Relaxed structures: amorphous In51Ga31Sn18 oxide

A learned potential made each cell by melting and quenching, and DFT then relaxed it at 0 K.

A cell of the glass, with its volume free (Ga12In20O62Sn7), relaxed in r2SCAN+rVV10:
101
Lattice="10.8992 0 0 0 10.8992 0 0 0 10.8992" pbc="T T T"
O 1.423 0.113 0.131
Sn 8.187 0.837 0.074
O 6.624 8.568 0.068
O 0.991 5.309 0.203
Ga 8.46 8.675 0.249
O 4.952 2.17 0.267
Sn 3.061 1.296 0.414
Sn 10.691 3.659 0.431
O 1.813 2.954 0.601
O 3.561 7.571 0.726
Ga 5.565 3.783 0.827
O 4.047 10.457 1.008
O 9.778 1.953 1.072
In 2.156 9.101 1.186
In 2.737 5.789 1.327
O 9.474 7.553 1.309
O 8.559 10.169 1.31
In 5.206 8.42 1.535
O 7.317 1.577 1.809
O 4.298 4.535 1.936
In 8.331 5.92 1.856
O 7.038 4.224 2.008
In 0.298 0.723 2.157
O 9.855 4.356 2.18
O 2.469 1.011 2.449
O 0.569 9.602 2.44
Ga 8.439 2.945 2.508
O 6.428 6.866 2.633
O 1.473 6.62 2.859
Ga 4.102 10.705 2.962
O 3.323 9.007 3.077
O 5.832 9.719 3.07
In 7.597 10.86 3.183
In 10.068 8.488 3.386
O 0.412 2.599 3.535
In 5.435 5.127 3.538
O 9.321 6.526 3.648
O 9.668 0.344 3.663
In 0.425 4.925 3.678
O 4.516 1.285 3.976
In 2.512 2.327 4.1
O 2.418 4.404 4.193
O 8.578 2.948 4.295
In 2.454 7.802 4.539
In 6.123 7.912 4.51
O 8.13 9.018 4.452
O 4.389 6.599 4.645
Sn 10.043 1.809 5.022
O 5.981 3.811 5.01
O 0.388 8.435 5.136
O 7.08 0.71 5.21
Ga 8.915 6.134 5.362
O 1.197 1.217 5.573
O 10.424 5.098 5.567
Sn 5.486 1.901 5.656
O 7.098 6.212 5.754
O 3.643 2.805 5.917
O 2.85 9.537 5.915
In 3.193 4.968 6.101
O 5.854 9.202 6.067
Sn 7.81 10.018 6.212
O 1.983 6.642 6.251
In 0.817 10.167 6.304
O 9.565 0.098 6.476
O 9.31 7.45 6.641
Ga 6.468 4.558 6.694
O 9.765 2.696 6.815
Ga 0.4 7.366 6.97
Ga 4.297 9.727 6.987
O 4.595 0.712 7.138
In 2.506 1.712 7.317
O 6.332 2.74 7.386
O 4.833 5.122 7.432
O 1.912 3.841 7.521
In 10.762 4.344 7.477
O 7.972 5.072 7.925
O 0.499 8.934 7.939
Sn 7.907 7.193 8.035
O 7.559 9.243 8.033
O 0.991 0.543 8.216
In 9.903 1.396 8.379
O 0.132 6.128 8.374
O 6.065 7.208 8.79
O 4.35 9.466 8.784
In 5.44 1.692 9.003
Ga 5.022 5.747 9.165
O 3.297 1.992 9.282
Ga 6.056 9.267 9.32
O 0.014 3.188 9.369
Ga 0.572 10.029 9.521
O 8.193 2.352 9.589
In 2.206 3.905 9.585
Ga 7.94 4.173 9.562
O 8.933 7.693 9.653
O 6.608 0.181 9.828
O 9.652 10.798 9.794
O 6.207 4.543 10.13
O 3.592 5.274 10.169
In 10.687 6.806 10.315
O 0.876 8.506 10.559
O 9.119 4.986 10.719

A cell of the glass, with its volume free (Ga12In20O62Sn7), relaxed in r2SCAN+rVV10:
101
Lattice="10.8439 0 0 0 10.8439 0 0 0 10.8439" pbc="T T T"
O 3.642 7.473 0.051
Ga 1.681 0.911 0.21
O 5.936 2.261 0.271
O 9.231 3.237 0.297
O 1.442 6.095 0.434
In 9.727 9.619 0.354
In 0.105 4.544 0.518
O 10.792 0.487 0.69
O 1.32 2.827 0.831
Sn 1.75 8.112 0.794
O 8.91 6.031 0.922
O 5.458 9.437 0.91
Ga 4.377 1.517 1.095
O 6.103 6.311 1.207
O 8.092 0.477 1.33
O 8.195 8.6 1.448
Sn 4.952 4.603 1.646
O 2.725 0.754 1.817
Sn 4.719 7.714 1.812
O 0.144 8.645 1.806
In 9.8 1.894 1.875
O 3.918 3.015 2.13
Sn 6.891 9.947 2.289
O 10.338 4.449 2.536
In 8.283 4.704 2.5
O 3.026 8.62 2.453
O 5.355 0.617 2.578
Ga 2.102 2.585 2.589
O 3.931 6.005 2.612
O 6.406 3.934 2.77
In 9.598 7.557 2.861
O 0.467 1.831 3.248
O 6.018 8.331 3.272
In 3.43 10.44 3.436
O 8.549 2.688 3.547
In 6.554 1.986 3.662
O 1.969 4.129 3.718
O 8.402 6.237 3.996
O 0.483 6.778 3.955
O 7.444 10.802 4.014
Ga 0.364 4.953 4.074
O 2.981 1.549 4.205
In 3.34 5.428 4.523
O 9.696 9.056 4.478
In 0.953 1.159 5.05
Ga 5.697 8.093 5.095
O 1.854 10.156 5.078
O 4.711 9.682 5.184
O 4.542 3.836 5.32
Ga 8.674 10.33 5.254
O 4.907 6.476 5.456
In 0.548 8.288 5.473
O 10.445 4.177 5.615
O 6.824 2.181 5.732
Ga 3.561 2.387 5.687
In 8.758 2.977 5.727
O 9.874 0.918 5.81
Ga 8.4 6.475 5.846
O 2.596 7.968 5.905
O 2.002 5.328 6.247
O 7.187 7.927 6.234
Ga 3.259 9.761 6.323
O 1.811 2.454 6.559
O 7.705 4.853 6.554
O 10.001 7.023 6.59
O 3.99 0.933 6.837
In 5.601 4.884 6.839
O 8.019 10.567 6.993
Ga 2.925 6.707 7.149
Sn 0.747 4.109 7.319
In 6.082 1.198 7.374
O 0.205 9.582 7.436
O 9.931 2.587 7.769
Sn 10.055 0.499 7.913
O 4.937 3.092 8.066
O 4.301 5.957 8.093
O 3.219 9.463 8.137
In 7.4 8.953 8.189
In 2.945 2.058 8.489
O 1.788 6.978 8.568
In 10.545 7.146 8.595
O 7.315 2.324 8.793
O 10.417 5.034 8.836
O 1.091 0.734 8.933
O 2.009 3.889 8.876
Ga 1.507 9.661 8.912
O 6.015 10.61 8.961
In 8.776 3.787 9.144
O 8.675 7.684 9.308
O 8.926 10.605 9.437
O 6.111 7.912 9.479
O 7.076 4.94 9.595
Ga 5.796 3.5 9.674
In 2.956 5.638 9.789
In 4.484 9.302 9.848
O 0.337 8.588 10.009
In 7.319 0.887 10.305
O 3.471 1.285 10.284
O 4.451 4.454 10.596
Sn 7.406 6.746 10.572
O 2.426 9.804 10.64

A cell of the glass, with its volume free (Ga12In20O62Sn7), relaxed in r2SCAN+rVV10:
101
Lattice="10.9363 0 0 0 10.9363 0 0 0 10.9363" pbc="T T T"
O 10.251 6.13 0.342
O 5.32 0.769 0.62
O 0.117 1.003 0.642
O 8.76 3.177 0.574
Ga 8.857 5.017 0.684
O 5.138 9.062 0.81
O 8.218 0.106 1.038
O 4.573 6.464 1.021
In 1.898 2.216 1.142
O 3.762 3.252 1.11
Sn 6.454 7.396 1.055
O 1.81 8.802 1.345
O 6.246 3.131 1.471
In 0.639 7.088 1.614
O 2.748 0.264 1.79
Sn 4.743 10.839 2.358
O 8.63 4.832 2.505
Sn 7.861 2.983 2.641
O 2.05 5.995 2.64
Ga 3.82 6.395 2.714
O 9.543 1.931 2.824
Ga 4.895 3.37 2.758
O 7.272 7.31 2.793
O 1.649 2.965 3.024
O 6.378 9.922 2.984
O 10.288 7.637 3.093
In 1.647 10.039 3.197
In 8.545 10.814 3.163
O 4.493 1.685 3.486
O 10.634 10.496 3.62
O 4.008 4.756 3.651
O 7.249 1.424 3.82
O 4.709 7.475 3.848
Ga 1.929 4.583 3.871
In 9.06 6.218 3.922
O 6.434 3.905 3.96
O 3.746 10.168 4.058
In 10.925 2.472 4.176
O 10.926 4.705 4.277
Ga 6.736 8.506 4.287
O 1.76 8.447 4.626
O 8.387 9.305 4.623
O 1.679 0.902 4.823
Ga 3.5 0.908 4.89
In 10.433 8.853 4.955
In 5.518 5.534 5.192
O 7.333 6.626 5.239
Sn 3.667 8.512 5.353
In 6.348 2.296 5.454
O 2.161 4.285 5.725
O 10.037 6.966 5.848
O 5.632 8.873 5.84
O 10.483 2.119 6.185
O 3.965 6.655 6.242
O 4.527 1.36 6.321
In 0.286 5.203 6.322
Ga 0.754 0.744 6.452
O 5.376 3.921 6.484
O 9.01 4.59 6.451
O 0.11 9.992 6.731
O 7.741 1.878 6.92
In 3.51 3.23 6.99
Sn 8.399 6.462 7.033
O 3.098 9.632 6.967
O 2.13 1.53 7.523
Ga 9.277 3.017 7.508
O 8.008 8.417 7.682
O 1.413 6.783 7.789
O 6.591 6.165 7.93
Ga 3.239 6.273 7.873
In 5.892 8.288 7.853
In 1.335 8.882 7.982
O 0.099 4.115 8.112
In 3.77 0.223 8.487
Ga 6.843 2.007 8.499
O 2.952 4.557 8.519
O 9.556 6.435 8.727
O 7.774 3.589 8.916
O 10.066 1.834 8.966
O 4.331 7.259 9.012
O 5.512 10.003 9.009
O 5.078 1.894 9.053
In 1.107 2.536 9.102
Ga 6.678 5.014 9.346
In 9.13 8.332 9.425
In 0.427 5.646 9.532
O 2.651 9.591 9.54
O 7.678 0.764 9.612
O 10.932 9.205 9.688
O 2.437 1.265 10.148
O 5.2 4.286 10.092
O 1.325 3.876 10.728
In 3.292 4.866 10.677
O 2.026 6.554 10.68
O 7.518 8.598 10.709
Sn 6.586 10.397 10.701
Sn 9.26 1.415 10.778
In 3.479 8.118 10.754
Ga 5.177 2.573 10.903
O 7.354 5.891 10.916
In 1.325 10.409 10.912

A cell of the glass, with its volume free (Ga12In20O62Sn7), relaxed in r2SCAN+rVV10:
101
Lattice="10.8428 0 0 0 10.8428 0 0 0 10.8428" pbc="T T T"
O 4.708 5.926 0.017
Ga 2.897 6.476 0.07
Sn 0.445 9.15 0.137
O 10.235 0.236 0.226
O 6.285 2.107 0.243
O 7.159 4.714 0.276
In 5.184 3.94 0.361
Ga 4.722 9.311 0.706
O 1.577 4.965 0.949
O 1.596 2.044 1.473
In 9.11 6.896 1.461
O 4.297 0.109 1.567
O 7.845 10.527 1.605
In 8.158 3.564 1.797
O 3.013 6.934 1.849
O 1.286 10.08 1.763
Sn 0.014 0.923 1.999
In 6.206 0.959 1.969
O 3.997 3.66 2.042
O 0.127 7.766 2.057
Ga 2.15 3.63 2.347
O 5.122 8.597 2.357
Ga 1.408 6.458 2.572
O 9.039 5.202 2.706
O 9.798 2.421 2.776
O 6.748 2.664 3.009
O 8.12 7.722 3.112
O 6.231 5.414 3.201
In 4.663 6.797 3.213
O 1.134 4.892 3.445
O 10.133 10.503 3.409
Sn 0.86 9.201 3.643
In 8.149 9.743 3.625
In 4.351 10.081 3.658
In 5.031 3.693 3.89
O 6.416 10.749 3.934
O 1.915 7.571 4.071
O 2.466 2.92 4.164
Sn 7.933 5.971 4.257
O 2.38 10.277 4.417
O 4.504 1.167 4.6
O 3.799 5.396 4.618
In 9.655 2.56 4.896
O 4.701 8.335 4.963
Sn 2.039 4.579 5.251
O 8.209 1.221 5.431
Ga 6.246 1.27 5.403
In 2.689 1.309 5.486
O 8.386 4.246 5.499
O 9.488 6.61 5.486
O 0.149 9.05 5.517
O 5.71 3.073 5.743
O 6.665 6.355 5.783
O 8.011 9.167 5.781
O 0.57 1.366 5.931
O 0.105 3.981 5.878
In 2.97 7.777 5.893
Ga 9.568 8.275 6.395
O 1.891 6.128 6.521
In 6.268 8.264 6.479
Ga 9.677 5.181 6.72
O 2.694 3.42 6.948
In 6.627 4.505 6.893
O 6.197 0.387 7.142
In 0.699 10.38 7.068
O 2.67 0.195 7.335
In 8.304 0.225 7.271
In 0.715 2.756 7.623
O 4.588 8.339 7.734
O 1.904 8.462 7.655
O 9.762 9.705 7.794
O 10.14 7.169 7.869
O 9.744 1.717 8.055
O 5.101 5.337 8.07
O 8.352 5.187 8.169
O 0.141 4.774 8.329
Sn 1.165 6.63 8.336
Ga 3.644 4.255 8.365
O 7.301 7.69 8.441
O 6.976 3.003 8.452
Sn 3.284 9.603 8.702
In 5.879 1.375 9.105
Ga 8.808 6.898 9.138
O 2.573 5.536 9.246
In 5.486 7.134 9.368
O 7.889 0.311 9.522
O 4.038 2.926 9.639
Ga 7.971 4.02 9.616
O 4.296 0.15 9.737
O 1.1 2.461 9.652
Ga 9.478 1.352 9.811
O 1.631 10.31 9.784
O 1.14 7.395 10.264
O 3.667 8.323 10.309
In 0.247 4.274 10.41
In 2.677 1.364 10.533
O 9.5 5.837 10.536
O 6.257 8.858 10.601
O 9.27 3.029 10.668
O 9.274 8.491 10.682
Ga 7.845 9.752 10.776

A cell of the glass, with its volume free (Ga12In20O62Sn7), relaxed in r2SCAN+rVV10:
101
Lattice="10.9378 0 0 0 10.9378 0 0 0 10.9378" pbc="T T T"
O 1.057 9.165 0.111
O 3.106 7.309 0.64
In 3.881 3.418 0.685
O 4.912 5.224 0.74
In 6.904 5.089 1.005
O 8.091 0.58 1.114
Ga 6.302 0.977 1.147
O 9.566 8.725 1.188
O 9.117 5.187 1.347
Ga 1.855 8.338 1.476
Ga 2.984 0.447 1.664
O 5.867 2.682 1.713
Ga 9.812 6.928 1.686
In 10.068 10.933 1.679
Ga 4.249 6.511 1.837
O 4.883 10.936 1.834
O 2.853 2.305 2.112
O 1.134 0.504 2.466
O 0.718 7.212 2.484
O 5.536 7.627 2.472
O 2.821 9.479 2.647
O 0.524 4.28 2.706
O 3.291 5.341 2.938
Ga 1.168 2.488 3.029
O 10.078 2.074 3.112
In 9.31 4.076 3.065
O 6.989 4.768 3.094
Ga 1.513 5.715 3.246
O 8.856 7.04 3.307
In 5.15 9.55 3.353
Ga 6.131 3.118 3.485
O 9.456 10.365 3.561
In 6.759 6.685 3.973
Ga 9.001 8.686 4.1
In 1.571 10.196 4.221
O 7.749 2.626 4.376
O 7.173 8.77 4.369
O 6.048 0.39 4.642
O 4.682 3.247 4.584
Sn 9.268 1.112 4.783
O 1.557 2.892 4.811
Ga 3.708 4.858 4.91
O 4.917 6.285 4.916
O 9.438 4.847 5.017
O 1.911 5.714 5.104
O 3.041 0.347 5.298
O 4.842 8.982 5.287
O 0.178 0.369 5.363
O 9.717 8.321 5.755
In 0.387 4.331 5.857
In 4.901 1.614 5.988
O 7.188 5.736 6.05
O 1.52 8.986 5.958
Sn 6.614 9.869 6.035
O 9.667 2.515 6.243
Sn 8 3.773 6.16
O 8.469 10.793 6.216
In 1.692 1.572 6.468
In 9.035 6.623 6.704
In 3.486 9.665 6.664
O 3.969 4.831 6.86
Sn 5.301 6.466 6.884
In 10.424 9.969 6.892
O 6.435 2.83 6.975
In 1.629 7.121 6.962
O 10.931 5.954 7.121
O 6.74 8.17 7.222
O 3.676 7.622 7.292
O 5.37 10.816 7.366
O 3.487 1.799 7.561
O 1.184 3.384 7.576
O 8.746 4.413 7.928
O 0.435 0.765 8.029
In 10.252 2.642 8.415
In 3.205 3.709 8.459
O 0.192 8.932 8.51
O 8.829 7.096 8.728
O 2.977 9.756 8.704
O 8.512 1.658 8.924
O 5.568 6.397 8.879
O 2.061 6.448 8.962
In 6.671 2.729 9.057
Sn 6.932 7.927 9.327
In 4.586 0.014 9.4
In 3.694 7.647 9.513
O 8.29 9.473 9.584
In 1.34 10.712 9.64
O 4.723 2.97 9.74
Sn 8.971 5.369 9.848
O 10.577 4.17 9.862
Ga 1.049 5.376 10.049
O 5.31 8.946 9.957
Ga 8.348 0.324 10.16
O 6.328 0.823 10.204
Sn 10.116 8.615 10.179
O 7.616 3.979 10.386
O 2.343 4.123 10.391
O 10.272 0.082 10.55
O 10.628 6.637 10.722
O 2.966 0.596 10.754
O 7.637 6.761 10.873

A cell of the glass, with its volume free (Ga12In20O62Sn7), relaxed in r2SCAN+rVV10:
101
Lattice="10.8836 0 0 0 10.8836 0 0 0 10.8836" pbc="T T T"
O 7.937 3.105 0.109
In 4.304 4.316 0.155
Ga 0.748 4.874 0.188
Sn 8.033 5.19 0.154
O 8.319 10.434 0.235
O 10.844 9.124 0.321
Sn 4.324 8.098 0.733
In 4.193 0.887 0.836
Ga 1.043 1.679 0.771
O 8.227 7.223 0.786
Ga 10.219 7.459 0.821
O 2.346 4.348 1.051
O 10.332 0.958 1.285
O 6.156 1.004 1.488
O 0.551 6.249 1.467
O 6.08 8.779 1.502
Ga 9.626 10.178 1.53
In 9.484 2.84 1.583
O 4.339 6.284 1.773
O 2.516 1.44 1.862
O 9.074 4.898 1.92
O 4.525 3.261 2.008
O 2.765 8.511 2.057
In 2.286 6.491 2.45
O 9.638 8.449 2.521
O 0.548 2.854 2.714
Sn 2.618 3.299 2.825
Sn 7.974 7.313 2.911
In 6.201 2.638 2.998
In 6.399 10.283 2.99
O 8.524 10.734 3.113
O 6.865 5.698 3.178
O 8.25 2.725 3.269
O 0.745 10.473 3.358
Ga 5.016 5.556 3.5
O 4.174 10.342 3.547
O 3.026 5.033 3.766
Sn 2.376 9.392 3.79
Ga 0.737 1.403 3.937
O 6.989 8.559 4.139
In 8.882 4.554 4.229
O 1.739 7.463 4.322
O 6.17 1.044 4.398
O 5.455 3.933 4.484
O 9.16 6.631 4.469
O 2.31 2.279 4.601
In 9.789 9.906 4.586
O 4.642 6.984 4.74
In 8.212 1.423 5.031
O 0.096 4.758 4.986
O 10.302 1.149 5.135
In 4.356 0.304 5.466
Sn 0.105 6.771 5.476
Ga 5.952 8.061 5.59
O 2.408 10.135 5.667
O 8.091 3.363 5.799
Ga 3.349 6.369 5.908
O 10.822 8.749 5.923
O 8.242 10.436 6.002
In 1.611 3.795 6.095
Ga 5.05 3.527 6.242
O 3.553 4.577 6.404
O 5.345 9.582 6.394
O 1.648 6.172 6.714
O 4.517 1.828 6.798
O 6.695 6.977 6.888
Ga 1.23 9.728 7.105
O 9.891 6.441 7.196
O 3.99 7.321 7.483
O 1.649 2.512 7.683
O 6.019 4.001 7.728
Ga 8.284 7.076 7.755
In 8 3.49 7.854
O 10.052 3.691 8.02
In 8.674 10.423 7.99
O 10.797 10.795 7.962
O 2.983 10.443 8.233
O 1.305 8.366 8.408
In 4.78 9.394 8.398
In 3.286 1.631 8.538
Ga 10.375 5.372 8.61
In 5.666 5.92 8.61
O 8.552 1.544 8.706
Sn 2.476 6.7 8.707
In 10.851 1.883 8.766
O 8.488 8.527 8.814
O 7.924 5.546 8.862
O 6.451 10.522 9.171
O 1.205 5.288 9.284
O 3.815 5.265 9.269
O 5.464 7.867 9.772
O 1.554 0.889 10.067
In 1.728 9.595 10.111
O 4.444 2.263 10.154
In 7.208 1.205 10.415
O 9.931 5.803 10.396
O 2.686 7.587 10.515
In 7.218 8.828 10.501
O 6.101 5.294 10.739
O 0.107 3.117 10.807
O 3.831 9.961 10.82
